Relaxed structures: Pnma Ni3B(011) on Fd-3m C(100)

1 cell of Ni3B(011) on 6 of C(100), with [100] along [011]; the film is strained by −2.1% and −3.7% in the plane and +3.7% along its normal. The learned potential PET-MAD placed the film on the substrate, for up to three pairs of terminations. DFT then relaxed up to 6 Å on each side of the interface, with the rest of the substrate held and the rest of the film rigid, and the same atoms of each slab alone.

The interface (16 B, 96 C, 12 H and 48 Ni atoms), relaxed in r2SCAN+rVV10:
172
Lattice="5.0329 0 0 0 7.5494 0 0 0 43.2" pbc="T T F"
H 2.271 1.26 6.849
H 4.787 1.26 6.849
H 2.271 3.776 6.849
H 4.787 3.776 6.849
H 2.271 6.293 6.849
H 4.787 6.293 6.849
H 1.155 1.255 7.614
H 3.671 1.255 7.614
H 1.155 3.772 7.614
H 3.671 3.772 7.614
H 1.155 6.288 7.614
H 3.671 6.288 7.614
C 0.148 1.259 7.866
C 2.665 1.259 7.866
C 0.148 3.775 7.866
C 2.665 3.775 7.866
C 0.148 6.292 7.866
C 2.665 6.292 7.866
C 2.511 0.001 8.701
C 5.028 0.001 8.701
C 2.511 2.517 8.701
C 5.028 2.517 8.701
C 2.511 5.034 8.701
C 5.028 5.034 8.701
C 1.256 0 9.6
C 3.773 0 9.6
C 1.256 2.517 9.6
C 3.773 2.517 9.6
C 1.256 5.033 9.6
C 3.773 5.033 9.6
C 1.259 1.258 10.483
C 3.775 1.258 10.483
C 1.259 3.775 10.483
C 3.775 3.775 10.483
C 1.259 6.291 10.483
C 3.775 6.291 10.483
C 0 1.258 11.371
C 2.516 1.258 11.371
C 0 3.774 11.371
C 2.516 3.774 11.371
C 0 6.291 11.371
C 2.516 6.291 11.371
C 0 0 12.257
C 2.517 0 12.257
C 0 2.517 12.257
C 2.517 2.517 12.257
C 0 5.033 12.257
C 2.517 5.033 12.257
C 1.258 0 13.147
C 3.775 0 13.147
C 1.258 2.517 13.147
C 3.775 2.517 13.147
C 1.258 5.033 13.147
C 3.775 5.033 13.147
C 1.258 1.258 14.037
C 3.775 1.258 14.037
C 1.258 3.775 14.037
C 3.775 3.775 14.037
C 1.258 6.291 14.037
C 3.775 6.291 14.037
C 0 1.258 14.926
C 2.517 1.258 14.926
C 0 3.775 14.926
C 2.517 3.775 14.926
C 0 6.291 14.926
C 2.517 6.291 14.926
C 0 0 15.816
C 2.517 0 15.816
C 0 2.517 15.816
C 2.517 2.517 15.816
C 0 5.033 15.816
C 2.517 5.033 15.816
C 1.258 0 16.706
C 3.775 0 16.706
C 1.258 2.517 16.706
C 3.775 2.517 16.706
C 1.258 5.033 16.706
C 3.775 5.033 16.706
C 1.272 1.26 17.596
C 3.766 1.258 17.593
C 1.268 3.773 17.596
C 3.768 3.777 17.598
C 1.271 6.29 17.593
C 3.765 6.289 17.594
C 5.032 1.256 18.431
C 0.002 3.776 18.438
C 0.004 6.289 18.429
C 2.52 1.263 18.543
C 2.516 3.775 18.543
C 2.519 6.286 18.54
C 5.021 2.513 19.277
C 0.011 5.04 19.283
C 0.007 7.542 19.27
C 2.518 0.001 19.459
C 2.514 2.518 19.484
C 2.52 5.029 19.477
C 1.165 2.52 20.265
C 3.85 2.514 20.32
C 1.182 5.044 20.309
C 3.866 5.041 20.268
C 1.178 7.544 20.27
C 3.859 7.539 20.264
C 4.279 1.228 21.047
C 0.777 3.769 21.041
C 0.766 1.251 21.058
C 4.253 3.792 21.06
C 0.834 6.312 21.121
C 4.196 6.291 21.076
Ni 1.01 2.801 22.682
B 1.302 6.483 22.66
Ni 3.341 6.46 22.757
Ni 4.974 0.676 22.854
Ni 4.178 4.27 22.935
B 2.816 2.973 23.312
Ni 2.393 0.96 23.419
Ni 1.887 4.764 23.586
Ni 0.078 6.14 24.299
Ni 4.251 2.316 24.429
B 3.928 0.24 24.567
B 0.325 4.017 24.611
Ni 1.786 2.746 25.048
Ni 2.455 6.576 25.018
Ni 0.709 0.645 25.392
Ni 3.569 4.438 25.399
Ni 3.262 1.146 26.286
Ni 1.014 4.942 26.257
Ni 4.302 6.582 26.638
Ni 5.003 2.815 26.676
B 1.466 1.563 27.001
B 2.8 5.352 27.006
Ni 2.471 3.266 27.324
Ni 1.788 7.037 27.326
Ni 4.975 0.84 28.079
Ni 4.316 4.614 28.078
B 3.977 2.542 28.397
B 0.282 6.316 28.398
Ni 2.487 1.293 28.749
Ni 1.773 5.069 28.75
Ni 0.743 2.922 29.139
Ni 3.516 6.697 29.139
Ni 3.259 3.486 30.006
Ni 1 7.261 30.007
Ni 4.288 1.341 30.398
Ni 5.003 5.115 30.397
B 2.798 0.093 30.748
B 1.46 3.866 30.748
Ni 1.8 1.795 31.067
Ni 2.458 5.57 31.068
Ni 4.976 3.141 31.818
Ni 4.315 6.915 31.817
B 0.281 1.059 32.132
B 3.977 4.833 32.132
Ni 2.479 3.593 32.486
Ni 1.78 7.369 32.488
Ni 3.525 1.463 32.875
Ni 0.734 5.237 32.873
Ni 1.022 1.987 33.718
Ni 3.237 5.761 33.717
Ni 4.304 3.62 34.111
Ni 4.988 7.395 34.112
B 2.816 2.388 34.546
B 1.443 6.162 34.544
Ni 2.531 0.324 34.767
Ni 1.727 4.099 34.766
Ni 4.351 1.625 35.643
Ni 4.94 5.401 35.643
B 0.266 3.412 35.903
B 3.991 7.186 35.905
Ni 1.68 2.103 36.168
Ni 2.578 5.877 36.168
Ni 3.432 3.676 36.366
Ni 0.826 7.45 36.366

The strained slab of Pnma Ni3B(011) alone (16 B and 48 Ni atoms), relaxed in r2SCAN+rVV10:
64
Lattice="5.0329 0 0 0 7.5494 0 0 0 26.88" pbc="T T F"
Ni 0.958 2.732 6.629
Ni 3.396 6.506 6.627
Ni 0.109 0.542 6.836
Ni 4.244 4.316 6.836
B 2.83 2.999 7.099
B 1.523 6.774 7.1
Ni 2.473 1.009 7.357
Ni 1.882 4.784 7.361
Ni 4.295 2.308 8.233
Ni 0.058 6.083 8.232
B 4.009 0.238 8.447
B 0.345 4.012 8.447
Ni 1.832 2.777 8.895
Ni 2.524 6.553 8.894
Ni 0.777 0.633 9.281
Ni 3.578 4.408 9.283
Ni 3.302 1.154 10.129
Ni 1.054 4.929 10.127
Ni 0.009 2.799 10.521
Ni 4.347 6.574 10.521
B 1.51 1.558 10.881
B 2.845 5.334 10.882
Ni 2.511 3.251 11.191
Ni 1.843 7.026 11.19
Ni 5.024 0.825 11.947
Ni 4.365 4.599 11.945
B 4.026 2.527 12.264
B 0.331 6.301 12.265
Ni 2.536 1.278 12.616
Ni 1.821 5.054 12.617
Ni 0.792 2.908 13.006
Ni 3.565 6.682 13.006
Ni 3.307 3.471 13.873
Ni 1.048 7.246 13.874
Ni 4.337 1.326 14.265
Ni 0.018 5.1 14.264
B 2.847 0.078 14.615
B 1.508 3.852 14.615
Ni 1.848 1.781 14.934
Ni 2.507 5.555 14.935
Ni 5.024 3.126 15.685
Ni 4.364 6.9 15.684
B 0.33 1.044 15.999
B 4.026 4.818 15.999
Ni 2.527 3.579 16.353
Ni 1.829 7.354 16.355
Ni 3.574 1.448 16.742
Ni 0.782 5.222 16.74
Ni 1.071 1.972 17.585
Ni 3.285 5.746 17.584
Ni 4.352 3.605 17.978
Ni 0.003 7.38 17.979
B 2.864 2.373 18.413
B 1.491 6.147 18.411
Ni 2.579 0.309 18.634
Ni 1.775 4.084 18.633
Ni 4.399 1.61 19.51
Ni 4.988 5.386 19.51
B 0.315 3.397 19.77
B 4.04 7.171 19.772
Ni 1.729 2.088 20.035
Ni 2.626 5.862 20.035
Ni 3.481 3.661 20.233
Ni 0.875 7.435 20.233

The strained slab of Pnma Ni3B(011) alone (16 B and 48 Ni atoms), relaxed in r2SCAN+rVV10:
64
Lattice="5.0329 0 0 0 7.5494 0 0 0 28" pbc="T T F"
Ni 0.255 3.597 6.859
Ni 1.043 7.363 6.856
B 3.884 2.353 7.255
B 2.45 6.126 7.254
Ni 3.515 0.263 7.396
Ni 2.815 4.037 7.393
Ni 0.34 1.585 8.217
Ni 0.964 5.361 8.224
B 1.322 3.33 8.515
B 5.011 7.105 8.513
Ni 2.767 2.028 8.803
Ni 3.567 5.8 8.802
Ni 4.522 3.653 9.246
Ni 1.812 7.429 9.246
Ni 4.301 0.47 10.136
Ni 2.033 4.243 10.14
Ni 1.016 2.099 10.516
Ni 0.284 5.875 10.518
B 2.496 0.837 10.865
B 3.839 4.612 10.865
Ni 3.494 2.541 11.168
Ni 2.841 6.316 11.167
Ni 0.983 0.119 11.944
Ni 0.32 3.893 11.943
B 5.016 1.819 12.252
B 1.321 5.593 12.253
Ni 3.526 0.571 12.604
Ni 2.811 4.346 12.605
Ni 1.781 2.2 12.993
Ni 4.554 5.974 12.994
Ni 4.297 2.763 13.861
Ni 2.038 6.538 13.862
Ni 0.294 0.618 14.252
Ni 1.008 4.392 14.252
B 2.498 3.144 14.603
B 3.837 6.92 14.603
Ni 2.838 1.073 14.922
Ni 3.497 4.847 14.922
Ni 0.98 2.416 15.677
Ni 0.322 6.191 15.676
B 1.321 0.337 15.99
B 5.015 4.111 15.989
Ni 3.518 2.872 16.343
Ni 2.817 6.648 16.344
Ni 4.562 0.731 16.731
Ni 1.773 4.506 16.733
Ni 2.047 1.281 17.582
Ni 4.286 5.055 17.578
Ni 0.295 2.907 17.979
Ni 1.004 6.682 17.979
B 3.844 1.662 18.367
B 2.49 5.438 18.369
Ni 2.816 3.38 18.635
Ni 3.524 7.153 18.632
Ni 0.356 0.933 19.471
Ni 0.944 4.707 19.469
B 1.279 2.664 19.734
B 0.025 6.441 19.739
Ni 2.754 1.392 20.058
Ni 3.584 5.165 20.059
Ni 4.49 2.978 20.362
Ni 1.85 6.753 20.354
Ni 2.246 3.529 21.126
Ni 4.089 7.303 21.13

The strained slab of Pnma Ni3B(011) alone (16 B and 48 Ni atoms), relaxed in r2SCAN+rVV10:
64
Lattice="5.0329 0 0 0 7.5494 0 0 0 28.8" pbc="T T F"
Ni 3.01 5.867 6.698
Ni 0.208 6.34 7.551
Ni 3.522 0.43 7.799
Ni 4.294 4.148 7.785
B 2.036 6.719 8.088
B 0.678 2.9 8.227
Ni 1.757 4.515 8.25
Ni 1.068 0.916 8.383
Ni 4.208 2.166 9.198
Ni 3.536 5.94 9.189
B 4.614 0.091 9.433
B 3.251 3.911 9.486
Ni 1.808 2.631 9.812
Ni 1.068 6.379 9.833
Ni 2.792 0.473 10.234
Ni 0.046 4.241 10.205
Ni 0.288 1.033 11.081
Ni 2.552 4.815 11.123
Ni 3.575 2.67 11.492
Ni 4.294 6.445 11.48
B 2.083 1.419 11.838
B 0.745 5.191 11.829
Ni 1.081 3.116 12.138
Ni 1.738 6.896 12.153
Ni 3.602 0.692 12.905
Ni 4.261 4.467 12.906
B 4.601 2.393 13.225
B 3.263 6.169 13.224
Ni 1.059 1.146 13.576
Ni 1.773 4.92 13.576
Ni 2.802 2.774 13.966
Ni 0.029 6.549 13.965
Ni 0.286 3.338 14.834
Ni 2.545 7.113 14.832
Ni 4.289 1.192 15.224
Ni 3.574 4.968 15.224
B 2.084 3.72 15.575
B 0.746 7.493 15.575
Ni 1.744 1.647 15.894
Ni 1.085 5.422 15.894
Ni 3.61 2.994 16.643
Ni 4.261 6.768 16.645
B 3.267 0.917 16.961
B 4.605 4.699 16.978
Ni 1.057 3.447 17.326
Ni 1.772 7.216 17.294
Ni 0.025 1.302 17.706
Ni 2.802 5.077 17.68
Ni 2.546 1.862 18.549
Ni 0.278 5.65 18.586
Ni 4.271 3.506 18.96
Ni 3.542 7.253 18.963
B 0.729 2.248 19.342
B 2.102 5.982 19.312
Ni 1.141 0.176 19.587
Ni 1.814 3.958 19.605
Ni 4.277 1.424 20.407
Ni 3.599 5.379 20.543
B 4.669 6.997 20.548
B 3.304 3.17 20.698
Ni 1.81 1.922 20.985
Ni 1.047 5.757 21.01
Ni 0.086 3.565 21.256
Ni 2.331 4.023 22.088
